Relaxed structures from a DFT study of N on As's site at the As core of the Lomer edge dislocation in GaAs (F-43m)

They can include metastable forms and reference structures, such as a clean host or a free molecule. Learned potentials proposed many of the starting structures, and made any amorphous part.

The defect in the dipole's cell (As279Ga280N, charge +2), relaxed in r2SCAN:
560
Lattice="19.9079 -20.1493 -2.0116 19.9108 20.1493 1.9971 0 0 16.0337" pbc="T T T"
Ga 19.905 -17.999 -0.01
As 22.016 -16.567 -0.013
As 18.01 -16.511 -0.012
Ga 24.439 -12.285 -0.013
Ga 20.449 -12.25 -0.013
Ga 16.557 -12.133 -0.011
Ga 12.645 -11.984 -0.008
As 26.516 -10.883 -0.012
As 22.461 -10.812 -0.013
As 10.618 -10.68 -0.006
As 14.642 -10.677 -0.011
As 18.542 -10.748 -0.012
Ga 8.621 -6.673 -0.001
Ga 12.604 -6.674 -0.01
Ga 16.507 -6.57 -0.011
Ga 20.384 -6.476 -0.01
Ga 24.393 -6.462 -0.011
Ga 28.477 -6.37 -0.011
Ga 32.579 -6.371 -0.011
As 10.616 -5.365 -0.004
As 6.716 -5.225 0
As 14.512 -5.224 -0.008
As 18.364 -5.042 -0.008
As 22.33 -5.023 -0.009
As 26.368 -4.962 -0.01
As 34.686 -4.963 -0.011
As 30.528 -4.841 -0.012
Ga 9.39 -1.243 -0.005
Ga 11.825 -1.245 -0.001
Ga 5.54 -0.825 -0.003
Ga 15.682 -0.825 -0.005
Ga 1.529 -0.742 -0.001
Ga 19.703 -0.743 -0.005
Ga 23.743 -0.69 -0.005
Ga 37.313 -0.689 -0.013
Ga 27.847 -0.564 0.016
Ga 33.211 -0.563 0.013
As 19.543 -19.403 1.996
Ga 18.287 -15.099 1.989
Ga 22.257 -15.143 1.99
As 20.325 -13.675 1.989
As 24.347 -13.741 1.99
As 16.485 -13.505 1.994
Ga 18.544 -9.358 1.993
Ga 22.468 -9.366 1.991
Ga 26.508 -9.391 1.992
Ga 10.616 -9.332 1.99
Ga 14.631 -9.339 1.995
As 8.608 -8.015 2.002
As 12.628 -8.016 1.994
As 16.582 -7.938 1.996
As 20.482 -7.897 1.994
As 24.474 -7.923 1.993
As 28.517 -7.87 1.993
Ga 10.604 -4.036 2
Ga 6.83 -3.865 2.006
Ga 14.388 -3.864 1.996
Ga 18.169 -3.631 1.996
Ga 22.145 -3.593 1.995
Ga 26.237 -3.505 1.994
Ga 34.82 -3.505 1.991
Ga 30.53 -3.349 1.993
As 8.782 -2.52 1.997
As 12.437 -2.521 2.006
As 5.107 -2.217 2.001
As 16.118 -2.216 2
As 20.056 -2.149 1.998
As 24.069 -2.11 1.996
As 36.984 -2.11 1.989
As 28.237 -2.001 1.994
As 32.819 -2.001 1.991
Ga 8.176 1.905 1.998
Ga 13.044 1.903 2.004
Ga 4.034 2.097 2
Ga 17.193 2.094 2.001
Ga 21.238 2.148 1.999
Ga 25.227 2.215 1.996
Ga 35.831 2.216 1.987
Ga 29.006 2.942 1.993
Ga 32.051 2.942 1.992
As 10.614 3.101 2.001
As 6.23 3.461 1.997
As 14.998 3.454 2.005
As 19.124 3.577 2.003
As 23.135 3.636 2
As 26.853 3.977 1.995
As 34.203 3.977 1.99
N 30.528 4.195 1.992
Ga 8.603 7.719 2
Ga 12.632 7.718 2.001
Ga 16.702 7.86 2.003
Ga 20.694 7.895 2.002
Ga 24.587 8.015 1.998
Ga 28.502 8.165 1.994
As 10.618 9.244 2
As 14.627 9.264 2.001
As 18.681 9.332 2.002
As 22.602 9.398 2
As 26.505 9.473 1.998
Ga 24.633 13.577 2
Ga 16.754 13.687 2
Ga 20.759 13.672 2
As 18.814 15.125 1.998
As 22.777 15.104 1.997
Ga 30.529 5.338 3.643
As 31.761 1.435 3.949
As 28.591 6.75 3.931
As 32.466 6.75 3.927
Ga 19.947 -18.002 3.999
As 22.042 -16.565 3.995
As 18.071 -16.508 3.997
Ga 20.444 -12.251 3.994
Ga 24.437 -12.285 3.994
Ga 16.551 -12.137 3.999
Ga 12.586 -12.048 3.951
As 26.515 -10.883 3.996
As 22.458 -10.813 3.994
As 10.618 -10.68 3.99
As 14.6 -10.726 3.971
As 18.535 -10.75 3.997
Ga 8.623 -6.677 4.008
Ga 12.602 -6.678 3.999
Ga 16.507 -6.57 4
Ga 20.384 -6.476 3.998
Ga 24.392 -6.462 3.997
Ga 28.477 -6.37 3.997
Ga 32.579 -6.371 3.996
As 10.616 -5.367 4.005
As 6.718 -5.228 4.008
As 14.511 -5.227 4.001
As 18.364 -5.042 4.001
As 22.329 -5.023 3.999
As 26.368 -4.962 3.997
As 34.686 -4.963 3.995
As 30.528 -4.842 3.998
Ga 9.39 -1.244 4.004
Ga 11.825 -1.247 4.008
Ga 5.54 -0.826 4.006
Ga 15.682 -0.826 4.004
Ga 1.529 -0.744 4.006
Ga 19.703 -0.744 4.002
Ga 23.744 -0.691 3.997
Ga 37.312 -0.691 3.99
Ga 27.844 -0.563 3.972
Ga 33.214 -0.562 3.968
As 7.739 0.521 4.001
As 13.486 0.516 4.011
As 3.666 0.693 4.005
As 17.564 0.69 4.007
As 21.6 0.745 4.005
As 25.638 0.827 4.005
As 35.418 0.828 3.996
As 29.294 1.435 3.95
Ga 10.616 4.633 4.004
Ga 6.404 4.907 4.001
Ga 14.825 4.903 4.007
Ga 18.883 5.001 4.005
Ga 22.858 5.048 4.001
Ga 26.673 5.329 3.999
Ga 34.384 5.33 3.993
As 8.582 6.211 4.003
As 12.651 6.21 4.005
As 16.793 6.402 4.007
As 20.818 6.469 4.005
As 24.661 6.644 4.003
Ga 10.619 10.75 4.004
Ga 14.637 10.757 4.005
Ga 18.676 10.78 4.006
Ga 22.599 10.789 4.006
Ga 26.512 10.81 4.005
As 16.671 12.224 4.004
As 20.661 12.248 4.004
As 24.561 12.209 4.006
As 12.629 12.279 4.004
Ga 22.969 16.517 4.002
Ga 19 16.556 4.002
As 21.085 18 3.999
As 30.528 4.31 5.878
As 19.551 -19.402 6.003
Ga 18.297 -15.093 6.001
Ga 22.263 -15.142 5.999
As 20.333 -13.671 6
As 24.351 -13.739 5.999
As 16.481 -13.514 6.002
Ga 14.614 -9.37 5.981
Ga 18.541 -9.36 6.001
Ga 22.466 -9.366 5.999
Ga 26.508 -9.391 6
Ga 30.527 -9.398 6.001
Ga 10.616 -9.345 6.002
As 8.61 -8.026 6.007
As 12.626 -8.026 5.999
As 16.566 -7.957 5.994
As 20.479 -7.898 6.002
As 24.472 -7.923 6.001
As 28.516 -7.869 6.001
Ga 10.604 -4.04 6.011
Ga 6.831 -3.869 6.015
Ga 14.388 -3.867 6.004
Ga 18.167 -3.634 6.007
Ga 22.145 -3.592 6.003
Ga 26.243 -3.494 5.993
Ga 34.813 -3.495 5.99
Ga 30.53 -3.335 5.996
As 8.783 -2.522 6.005
As 12.436 -2.524 6.015
As 5.108 -2.219 6.01
As 16.117 -2.217 6.009
As 20.054 -2.15 6.007
As 24.07 -2.107 6.002
As 36.984 -2.107 5.995
As 28.242 -1.978 5.983
As 32.814 -1.978 5.98
Ga 8.182 1.905 6.006
Ga 13.037 1.902 6.012
Ga 4.052 2.096 6.008
Ga 17.176 2.093 6.01
Ga 21.196 2.145 6.008
Ga 25.14 2.214 6.009
Ga 35.917 2.216 5.999
Ga 28.808 2.704 5.996
Ga 32.248 2.704 5.995
As 10.615 3.102 6.009
As 6.24 3.462 6.005
As 14.988 3.455 6.014
As 19.099 3.578 6.011
As 23.074 3.639 6.009
As 26.775 3.945 5.997
As 34.28 3.945 5.992
Ga 8.603 7.719 6.008
Ga 12.632 7.718 6.009
Ga 16.704 7.86 6.011
Ga 20.698 7.894 6.009
Ga 24.594 8.011 6.009
Ga 28.561 8.1 5.953
As 10.618 9.244 6.008
As 14.629 9.264 6.009
As 18.685 9.331 6.01
As 22.608 9.396 6.009
As 26.546 9.423 5.979
Ga 24.633 13.577 6.011
Ga 16.754 13.686 6.008
Ga 20.76 13.671 6.008
As 18.815 15.125 6.006
As 22.777 15.104 6.007
Ga 19.95 -18.002 8.006
As 22.044 -16.565 8.003
As 18.074 -16.508 8.005
Ga 24.44 -12.283 8.004
Ga 20.45 -12.248 8.005
Ga 16.553 -12.142 8.006
Ga 12.626 -11.995 8.009
As 26.517 -10.881 8.005
As 18.538 -10.752 8.005
As 22.462 -10.81 8.005
As 10.618 -10.679 8.011
As 14.632 -10.691 8.006
Ga 8.622 -6.688 8.016
Ga 12.602 -6.688 8.007
Ga 16.495 -6.591 8.005
Ga 20.382 -6.476 8.006
Ga 24.393 -6.458 8.002
Ga 28.476 -6.367 8.003
Ga 32.579 -6.368 8.003
As 10.616 -5.376 8.012
As 6.721 -5.234 8.016
As 14.508 -5.233 8.009
As 18.353 -5.055 8.008
As 22.328 -5.022 8.007
As 26.37 -4.956 7.999
As 34.684 -4.957 7.998
As 30.528 -4.837 8
Ga 9.39 -1.244 8.011
Ga 11.825 -1.247 8.015
Ga 5.543 -0.826 8.014
Ga 15.679 -0.826 8.011
Ga 1.534 -0.744 8.014
Ga 19.698 -0.744 8.01
Ga 23.739 -0.693 8.008
Ga 37.317 -0.692 8.001
Ga 27.833 -0.603 8.004
Ga 33.225 -0.603 8.001
As 7.741 0.521 8.009
As 13.484 0.516 8.019
As 3.67 0.693 8.012
As 17.56 0.69 8.014
As 21.592 0.746 8.012
As 25.63 0.826 8.01
As 35.426 0.828 8.001
As 29.286 1.368 8.001
As 31.769 1.368 8
Ga 10.616 4.633 8.013
Ga 6.407 4.908 8.01
Ga 14.822 4.904 8.016
Ga 18.877 5.003 8.015
Ga 22.847 5.053 8.013
Ga 26.677 5.306 8.004
Ga 34.38 5.306 7.998
Ga 30.529 5.563 7.95
As 8.584 6.212 8.012
As 12.649 6.211 8.014
As 16.789 6.404 8.017
As 20.81 6.473 8.016
As 24.664 6.634 8.011
As 28.524 6.827 7.996
As 32.533 6.827 7.992
Ga 14.638 10.758 8.013
Ga 18.678 10.78 8.014
Ga 22.602 10.786 8.014
Ga 26.529 10.779 7.99
As 16.672 12.223 8.012
As 20.664 12.247 8.012
As 24.577 12.189 8.003
As 12.63 12.279 8.012
Ga 22.971 16.514 8.013
Ga 19 16.557 8.009
As 21.087 17.999 8.009
As 19.551 -19.403 10.009
Ga 18.297 -15.094 10.009
Ga 22.263 -15.142 10.008
As 20.333 -13.671 10.008
As 24.351 -13.739 10.007
As 16.482 -13.514 10.011
Ga 14.615 -9.369 10.03
Ga 18.542 -9.36 10.009
Ga 22.468 -9.362 10.009
Ga 26.509 -9.388 10.01
Ga 30.527 -9.396 10.01
Ga 10.616 -9.345 10.021
As 8.61 -8.025 10.024
As 12.626 -8.026 10.016
As 16.567 -7.956 10.019
As 20.48 -7.897 10.01
As 24.475 -7.917 10.01
As 28.517 -7.865 10.01
Ga 10.604 -4.04 10.013
Ga 6.831 -3.869 10.02
Ga 14.387 -3.868 10.009
Ga 18.165 -3.635 10.008
Ga 22.142 -3.593 10.011
Ga 26.235 -3.508 10.01
Ga 34.822 -3.508 10.008
Ga 30.53 -3.35 10.009
As 8.783 -2.523 10.012
As 12.436 -2.524 10.022
As 5.109 -2.219 10.016
As 16.116 -2.218 10.015
As 20.052 -2.151 10.012
As 24.067 -2.11 10.012
As 36.986 -2.11 10.006
As 28.233 -2.005 10.011
As 32.823 -2.005 10.008
Ga 8.183 1.905 10.014
Ga 13.036 1.902 10.02
Ga 4.054 2.096 10.016
Ga 17.174 2.093 10.018
Ga 21.192 2.145 10.015
Ga 25.134 2.21 10.014
Ga 35.923 2.212 10.004
Ga 28.799 2.699 10.009
Ga 32.257 2.698 10.008
As 10.614 3.102 10.018
As 6.242 3.463 10.014
As 14.987 3.455 10.022
As 19.097 3.579 10.02
As 23.071 3.639 10.017
As 26.771 3.942 10.012
As 34.285 3.942 10.006
As 30.528 4.298 10.009
Ga 8.604 7.72 10.017
Ga 12.631 7.72 10.018
Ga 16.701 7.862 10.02
Ga 20.693 7.897 10.02
Ga 24.591 8.007 10.015
Ga 28.521 8.154 10.011
As 10.618 9.246 10.018
As 14.627 9.266 10.019
As 18.681 9.334 10.02
As 22.606 9.394 10.018
As 26.515 9.458 10.015
Ga 24.646 13.555 10.016
Ga 16.753 13.69 10.013
Ga 20.762 13.671 10.016
As 18.817 15.126 10.013
As 22.789 15.091 10.013
Ga 19.947 -18.003 12.013
As 22.042 -16.566 12.012
As 18.071 -16.509 12.013
Ga 20.445 -12.25 12.014
Ga 24.438 -12.284 12.013
Ga 16.551 -12.138 12.013
As 26.515 -10.882 12.013
As 22.459 -10.811 12.013
As 10.618 -10.68 12.032
As 14.601 -10.726 12.041
As 18.535 -10.75 12.013
Ga 8.623 -6.676 12.024
Ga 12.602 -6.678 12.015
Ga 16.508 -6.569 12.012
Ga 20.385 -6.475 12.015
Ga 24.395 -6.457 12.017
Ga 28.477 -6.367 12.016
Ga 32.579 -6.368 12.016
As 10.616 -5.366 12.021
As 6.717 -5.228 12.024
As 14.511 -5.226 12.017
As 18.365 -5.041 12.015
As 22.33 -5.021 12.016
As 26.371 -4.955 12.021
As 34.683 -4.956 12.019
As 30.528 -4.837 12.019
Ga 9.39 -1.245 12.019
Ga 11.824 -1.248 12.023
Ga 5.543 -0.827 12.021
Ga 15.679 -0.827 12.019
Ga 1.534 -0.746 12.021
Ga 19.697 -0.746 12.017
Ga 23.739 -0.694 12.017
Ga 37.317 -0.692 12.01
Ga 27.833 -0.603 12.018
Ga 33.225 -0.602 12.014
As 7.741 0.52 12.017
As 13.484 0.516 12.027
As 3.67 0.693 12.019
As 17.56 0.69 12.022
As 21.591 0.745 12.018
As 25.63 0.826 12.018
As 35.426 0.828 12.009
As 29.286 1.368 12.017
As 31.769 1.368 12.016
Ga 10.616 4.633 12.022
Ga 6.408 4.908 12.019
Ga 14.822 4.904 12.025
Ga 18.877 5.003 12.024
Ga 22.847 5.053 12.021
Ga 26.676 5.307 12.019
Ga 34.381 5.307 12.013
As 8.584 6.212 12.021
As 12.649 6.211 12.023
As 16.789 6.404 12.025
As 20.81 6.473 12.024
As 24.664 6.634 12.02
As 28.525 6.827 12.026
As 32.533 6.827 12.021
Ga 14.637 10.76 12.022
Ga 18.676 10.783 12.024
Ga 22.601 10.787 12.022
Ga 26.529 10.78 12.04
As 16.67 12.229 12.022
As 20.663 12.248 12.021
As 24.577 12.19 12.029
As 12.629 12.283 12.021
Ga 22.973 16.513 12.014
Ga 19.002 16.556 12.018
As 21.089 17.997 12.014
Ga 12.587 -12.048 12.067
Ga 30.529 5.562 12.068
As 19.543 -19.402 14.018
Ga 18.287 -15.099 14.02
Ga 22.257 -15.144 14.018
As 20.326 -13.674 14.018
As 24.347 -13.741 14.016
As 16.484 -13.506 14.018
Ga 18.545 -9.358 14.017
Ga 22.468 -9.365 14.017
Ga 26.509 -9.39 14.018
Ga 30.527 -9.398 14.018
Ga 10.616 -9.332 14.032
Ga 14.632 -9.339 14.015
As 8.608 -8.015 14.029
As 12.628 -8.016 14.021
As 16.582 -7.937 14.017
As 20.483 -7.897 14.018
As 24.474 -7.923 14.018
As 28.517 -7.869 14.018
Ga 10.604 -4.036 14.024
Ga 6.83 -3.865 14.03
Ga 14.388 -3.864 14.019
Ga 18.169 -3.63 14.021
Ga 22.146 -3.592 14.021
Ga 26.244 -3.494 14.028
Ga 34.813 -3.494 14.026
Ga 30.53 -3.337 14.023
As 8.782 -2.519 14.022
As 12.437 -2.521 14.032
As 5.106 -2.216 14.026
As 16.118 -2.215 14.025
As 20.056 -2.147 14.023
As 24.07 -2.107 14.024
As 36.983 -2.107 14.017
As 28.242 -1.979 14.038
As 32.814 -1.979 14.035
Ga 8.182 1.905 14.022
Ga 13.037 1.902 14.029
Ga 4.052 2.096 14.024
Ga 17.176 2.092 14.026
Ga 21.196 2.144 14.022
Ga 25.14 2.214 14.02
Ga 35.917 2.215 14.011
Ga 28.808 2.704 14.022
Ga 32.248 2.703 14.021
As 10.614 3.102 14.026
As 6.24 3.462 14.022
As 14.989 3.455 14.03
As 19.099 3.578 14.028
As 23.074 3.638 14.025
As 26.775 3.945 14.025
As 34.281 3.945 14.02
Ga 8.603 7.72 14.025
Ga 12.632 7.719 14.027
Ga 16.704 7.861 14.029
Ga 20.698 7.895 14.029
Ga 24.594 8.011 14.023
As 10.618 9.245 14.025
As 14.628 9.266 14.026
As 18.684 9.332 14.028
As 22.608 9.396 14.026
Ga 24.632 13.577 14.023
Ga 16.751 13.691 14.028
Ga 20.759 13.672 14.025
As 18.814 15.127 14.023
As 22.777 15.105 14.021
As 30.528 4.309 14.14
Ga 28.561 8.101 14.069
As 26.546 9.423 14.05
As 7.739 0.521 16.025
As 13.486 0.517 16.035
As 3.666 0.693 16.028
As 17.564 0.69 16.031
As 21.6 0.746 16.027
As 25.639 0.826 16.023
As 35.417 0.827 16.014
Ga 10.616 4.633 16.031
Ga 6.404 4.907 16.028
Ga 14.825 4.903 16.034
Ga 18.883 5.001 16.033
Ga 22.858 5.048 16.032
Ga 26.674 5.328 16.024
Ga 34.384 5.328 16.018
As 8.582 6.211 16.029
As 12.651 6.21 16.031
As 16.793 6.402 16.034
As 20.817 6.47 16.034
As 24.661 6.642 16.027
Ga 14.637 10.758 16.03
Ga 18.676 10.781 16.031
Ga 22.598 10.789 16.029
Ga 26.512 10.81 16.025
As 16.671 12.224 16.03
As 20.66 12.249 16.029
As 24.561 12.209 16.026
As 12.629 12.28 16.03
Ga 22.969 16.518 16.027
Ga 18.999 16.558 16.028
As 21.085 18.001 16.025
As 29.295 1.435 16.068
As 31.761 1.435 16.067
As 28.591 6.75 16.091
As 32.466 6.75 16.086
Ga 30.529 5.338 16.375
